Relaxed structures from a DFT study of the aqueous equilibrium [Hf(OH)2(H2O)6]²⁺ + H4SiO4 ⇌ [Hf(H3SiO4)(OH)(H2O)5]²⁺ + 2 H2O; ligand, in any protonation state: silicate

They can include metastable forms and fragments. Learned potentials proposed many of the starting structures.

A dissolved species (16 H, 1 Hf, 11 O and 1 Si atoms, charge +2, singlet), relaxed in B3LYP-D4 in a continuum of water:
29
pbc="F F F"
Hf -0.726 -0.489 0.224
O -0.298 1.059 -1.017
Si 0.857 2.108 -1.368
O 1.088 2.948 0.034
O 2.159 1.201 -1.806
O 0.565 3.12 -2.618
O 1.319 -0.381 1.227
O -2.708 -0.294 0.429
O -0.642 -2.765 0.427
O -1.039 -1.058 2.483
O -1.666 -1.309 -1.7
O -0.715 1.413 1.547
O 0.96 -1.295 -1.294
H 1.656 3.733 0.07
H 2.911 1.582 -2.282
H -0.062 3.85 -2.501
H 1.99 -1.068 1.086
H 1.435 -0.045 2.13
H -3.084 0.109 1.224
H -0.458 -3.319 -0.35
H -0.175 -3.169 1.177
H -0.331 -1.53 2.953
H -1.86 -1.54 2.673
H -1.073 -1.813 -2.282
H -2.492 -1.813 -1.621
H -0.618 1.29 2.505
H -0.079 2.109 1.27
H 1.573 -0.584 -1.585
H 1.512 -2.049 -1.035

A dissolved species (14 H, 1 Hf, 10 O and 1 Si atoms, charge +2, singlet), relaxed in B3LYP-D4 in a continuum of water:
26
pbc="F F F"
Hf 0.24 -0.375 0.575
O -1.241 0.374 -0.568
Si -1.917 0.783 -1.963
O -2.655 2.243 -1.957
O -0.646 0.741 -3.026
O -3.139 -0.198 -2.433
O 2.294 -1.438 0.586
O 1.602 1.365 1.078
O 0.688 -0.912 2.774
O -0.451 -2.212 0.384
O -1.119 0.742 1.985
O 1.263 -0.046 -1.368
H -0.087 -3.015 0.784
H 2.428 1.508 0.588
H 3.04 -1.014 1.044
H -2.971 -1.151 -2.49
H -1.732 1.357 1.55
H 1.368 -1.587 2.938
H -2.136 3.025 -1.718
H 0.731 0.219 -2.163
H -0.757 0.957 -3.964
H -0.845 1.142 2.827
H 2.015 -0.593 -1.641
H -0.064 -1.145 3.344
H 1.777 1.606 2.004
H 2.314 -2.378 0.832

A dissolved species (12 H, 1 Hf, 9 O and 1 Si atoms, charge +2, singlet), relaxed in B3LYP-D4 in a continuum of water:
23
pbc="F F F"
Hf -0.803 0.639 -0.344
O -0.468 -1.109 0.539
Si 0.517 -2.222 1.163
O 0.394 -2.38 2.785
O 2.017 -1.698 0.702
O 0.204 -3.742 0.654
O -0.607 1.828 1.49
O -0.736 -0.081 -2.407
O -0.47 2.644 -1.325
O -2.721 0.737 -0.326
O 1.424 0.642 -0.427
H 0.534 -1.6 3.341
H 2.821 -2.154 0.993
H 0.207 -3.93 -0.296
H 0.252 2.137 1.824
H -1.288 2.457 1.788
H 0.086 -0.209 -2.911
H -1.471 0.009 -3.037
H -0.086 2.689 -2.217
H -0.09 3.38 -0.816
H -3.68 0.799 -0.321
H 2.041 1.299 -0.785
H 1.924 -0.134 -0.066

A dissolved species (16 H, 1 Hf, 11 O and 1 Si atoms, charge +2, singlet), relaxed in B3LYP-D4 in a continuum of water:
29
pbc="F F F"
Hf 0.882 -0.162 -0.08
O -0.824 -0.776 -0.989
Si -2.371 -0.413 -1.152
O -2.402 1.133 -1.718
O -2.995 -0.56 0.369
O -3.218 -1.309 -2.227
O 1.16 -2.429 0.154
O 2.238 -0.718 -1.445
O 0.379 1.458 -1.652
O -0.525 -1.038 1.662
O 2.441 1.591 0.027
O -0.141 1.557 1.018
O 2.183 -0.441 1.779
H -3.199 1.522 -2.107
H -3.945 -0.474 0.536
H -3.462 -2.219 -1.999
H 0.783 -2.823 0.959
H 2.058 -2.783 0.051
H 2.629 -0.066 -2.044
H 0.799 2.328 -1.555
H -0.579 1.605 -1.812
H -0.379 -0.763 2.582
H -1.48 -0.909 1.476
H 2.42 2.199 0.785
H 3.368 1.321 -0.079
H -0.004 2.485 0.766
H -0.266 1.538 1.981
H 2.027 -1.182 2.388
H 2.421 0.326 2.326

A dissolved species with 12 outer waters (38 H, 1 Hf, 22 O and 1 Si atoms, charge +2, singlet), relaxed in B3LYP-D4 in a continuum of water:
62
pbc="F F F"
Hf -0.782 -0.508 0.422
O -2.128 0.269 -0.851
Si -2.53 0.825 -2.311
O -3.477 2.158 -2.201
O -1.127 1.186 -3.117
O -3.336 -0.295 -3.184
O 1.126 -1.802 0.686
O 0.737 1.081 1.026
O -0.738 -1.1 2.637
O -1.627 -2.3 0.115
O -2.009 0.927 1.675
O 0.426 -0.275 -1.401
H -1.29 -3.167 0.416
H 1.691 0.842 0.91
H 1.968 -1.273 0.724
H -3.156 -1.239 -2.92
H -2.425 1.661 1.149
H -0.363 -1.993 2.855
H -3.384 2.629 -1.337
H 0.01 0.258 -2.122
H -0.782 2.118 -3.036
H -1.52 1.376 2.406
H 1.114 -0.883 -1.824
H -1.575 -1.016 3.12
H 0.611 1.464 1.935
H 1.114 -2.388 1.484
O 4.429 -0.362 -1.717
H 4.557 0.449 -2.236
H 5.304 -0.783 -1.689
O -0.173 2.24 3.246
H -0.085 3.209 3.08
H 0.089 2.09 4.167
O 0.528 -3.433 2.751
H 1.083 -3.864 3.417
H 0.152 -4.136 2.166
O -0.203 3.564 -0.043
H 0.161 2.687 0.2
H -0.003 4.137 0.73
O -0.235 3.698 -2.776
H -0.14 3.759 -1.796
H 0.655 3.847 -3.13
O 1.567 -4.004 -0.987
H 2.385 -4.433 -0.692
H 1.465 -3.222 -0.398
O 2.183 -1.759 -2.625
H 3.046 -1.384 -2.343
H 2.119 -2.644 -2.21
O -2.858 3.102 0.278
H -3.293 3.816 0.767
H -1.915 3.386 0.149
O 0.105 4.856 2.41
H 0.925 5.317 2.65
H -0.607 5.48 2.629
O 3.162 -0.062 0.689
H 3.676 -0.112 -0.155
H 3.813 -0.04 1.406
O -2.769 -2.776 -2.293
H -2.086 -3.201 -2.833
H -2.335 -2.612 -1.41
O -0.506 -4.85 0.71
H -0.937 -5.712 0.614
H 0.193 -4.804 0.019

A dissolved species with 12 outer waters (38 H, 1 Hf, 22 O and 1 Si atoms, charge +2, singlet), relaxed in B3LYP-D4 in a continuum of water:
62
pbc="F F F"
Hf 0.149 0.148 -0.369
O -1.189 0.799 -1.716
Si -1.742 1.127 -3.184
O -2.435 2.609 -3.238
O -0.399 1.126 -4.166
O -2.823 0.022 -3.715
O 1.84 -1.348 -0.085
O 1.811 1.577 0.15
O 0.243 -0.247 1.923
O -0.925 -1.588 -0.38
O -0.978 1.733 0.714
O 1.291 0.104 -2.246
H -0.567 -2.359 0.106
H 2.695 1.174 0.359
H 2.703 -1.004 0.253
H -2.637 -0.907 -3.409
H -1.651 2.267 0.209
H 0.741 -1.05 2.145
H -2.673 2.957 -2.345
H 0.877 0.444 -3.071
H -0.477 0.831 -5.086
H -0.481 2.349 1.307
H 2.185 -0.306 -2.453
H -0.661 -0.389 2.337
H 1.618 2.26 0.842
H 1.599 -2.18 0.393
O 1.22 1.424 4.05
H 2.142 1.217 4.266
H 0.964 0.768 3.368
O -0.595 -3.153 3.498
H -1.171 -2.361 3.409
H 0.004 -2.947 4.231
O -2.116 -2.382 -2.698
H -2.863 -2.943 -2.441
H -1.677 -2.127 -1.844
O 0.621 -3.451 1.084
H 0.768 -4.391 0.906
H 0.23 -3.394 1.995
O -2.928 3.077 -0.572
H -3.245 3.893 -0.155
H -3.653 2.402 -0.452
O 4.004 0.102 0.61
H 4.458 0.109 1.466
H 4.704 0.157 -0.085
O -2.098 -0.85 2.979
H -2.709 -0.937 2.201
H -2.532 -0.26 3.614
O 5.707 0.223 -1.519
H 5.95 1.114 -1.819
H 6.54 -0.275 -1.499
O -3.388 -1.132 0.614
H -3.919 -1.937 0.516
H -2.514 -1.33 0.178
O 3.599 -0.948 -2.914
H 4.369 -0.554 -2.442
H 3.627 -1.893 -2.698
O 0.837 3.204 2.065
H 0.905 4.158 2.216
H 1.042 2.747 2.92
O -4.69 1.063 -0.417
H -5.475 1.186 0.138
H -4.23 0.27 -0.044

A dissolved species with 12 outer waters (40 H, 1 Hf, 23 O and 1 Si atoms, charge +2, singlet), relaxed in B3LYP-D4 in a continuum of water:
65
pbc="F F F"
Hf 0.212 -0.097 -0.622
O -1.226 -0.569 -1.953
Si -2.751 -0.841 -2.398
O -3.248 0.194 -3.569
O -3.697 -0.687 -1.037
O -2.993 -2.335 -2.998
O 0.42 -2.467 -0.618
O 1.86 -0.555 -1.749
O 0.169 1.656 -2.049
O -1.508 -1.071 0.678
O 1.879 1.468 0.044
O -0.92 1.562 0.463
O 1.032 -0.667 1.451
H -2.978 1.131 -3.428
H -3.845 0.245 -0.745
H -2.394 -3.057 -2.669
H 0.291 -2.858 0.282
H 1.314 -2.779 -0.902
H 2.354 0.187 -2.123
H 0.737 2.463 -1.935
H -0.727 1.992 -2.306
H -1.609 -0.801 1.604
H -2.392 -0.974 0.254
H 1.623 2.151 0.684
H 2.666 1.023 0.438
H -0.647 2.51 0.318
H -0.889 1.443 1.448
H 0.824 -1.584 1.776
H 2.016 -0.541 1.548
O 1.062 3.549 2.784
H 2.018 3.389 2.787
H 0.649 2.678 2.985
O 4.987 -2.153 0.313
H 5.135 -2.873 0.946
H 4.327 -2.506 -0.335
O 3.02 -2.855 -1.442
H 3.209 -3.326 -2.267
H 2.723 -1.931 -1.701
O -2.096 -3.354 3.224
H -2.18 -2.739 3.97
H -2.776 -3.065 2.594
O 1.417 4.04 -1.814
H 0.943 4.224 -0.969
H 2.357 4.027 -1.58
O 3.633 -0.105 1.404
H 4.093 0.21 2.196
H 4.18 -0.852 1.032
O -1.251 -4.161 -2.083
H -1.629 -4.78 -1.44
H -0.654 -3.579 -1.557
O -0.129 4.127 0.433
H 0.335 4.042 1.307
H -0.816 4.8 0.552
O 0.315 -3.182 1.996
H 0.917 -3.841 2.374
H -0.551 -3.272 2.474
O -0.304 1.148 3.042
H -0.829 0.814 3.785
H 0.228 0.392 2.706
O -3.555 1.959 -0.341
H -2.688 1.838 0.11
H -4.116 2.454 0.274
O -2.312 2.615 -2.69
H -2.849 2.637 -1.863
H -2.385 3.492 -3.094

A dissolved species with 12 outer waters (40 H, 1 Hf, 23 O and 1 Si atoms, charge +2, singlet), relaxed in B3LYP-D4 in a continuum of water:
65
pbc="F F F"
Hf -0.191 0.26 -1.168
O -2.005 -0.453 -1.792
Si -3.551 -0.776 -1.536
O -4.561 0.374 -2.14
O -3.824 -0.891 0.102
O -4.014 -2.182 -2.237
O 0.255 -1.985 -1.15
O 0.921 -0.163 -2.849
O -1.037 1.799 -2.734
O -1.118 -0.651 0.739
O 1.156 2.156 -1.298
O -1.162 1.943 0.063
O 1.496 0.011 0.28
H -4.608 1.169 -1.575
H -4.089 -0.03 0.489
H -3.325 -2.78 -2.562
H -0.073 -2.512 -0.385
H 1.159 -2.333 -1.346
H 0.964 0.561 -3.489
H -1.093 2.741 -2.449
H -1.938 1.532 -2.978
H -0.818 -0.524 1.674
H -2.089 -0.786 0.735
H 1.505 2.476 -0.436
H 1.925 2.172 -1.926
H -1.1 2.846 -0.331
H -0.882 2.027 1.018
H 1.547 -0.765 0.912
H 1.828 0.813 0.751
O 2.034 2.463 1.281
H 2.82 2.815 1.725
H 1.278 2.54 1.91
O -1.197 4.218 -1.437
H -2.004 4.756 -1.446
H -0.46 4.849 -1.477
O -0.173 -0.394 3.262
H -0.715 -0.879 3.931
H 0.622 -0.938 3.089
O 3.837 -3.395 1.01
H 4.704 -2.965 1.054
H 3.55 -3.306 0.07
O 1.67 -2.035 1.972
H 2.514 -2.496 1.741
H 0.961 -2.656 1.695
O 2.784 -3.009 -1.514
H 3.202 -2.176 -1.849
H 2.911 -3.671 -2.211
O -3.999 1.882 0.229
H -3.024 1.994 0.246
H -4.357 2.576 0.802
O -0.314 2.201 2.589
H -0.796 2.757 3.219
H -0.274 1.29 2.977
O 3.477 -0.45 -2.137
H 3.443 -0.201 -1.199
H 2.52 -0.367 -2.427
O -0.403 -3.627 0.974
H -0.281 -4.579 0.84
H -1.275 -3.533 1.39
O 3.298 2.227 -2.967
H 3.628 1.325 -2.761
H 3.988 2.83 -2.649
O -1.778 -1.67 5.069
H -2.133 -2.505 4.723
H -1.337 -1.918 5.897
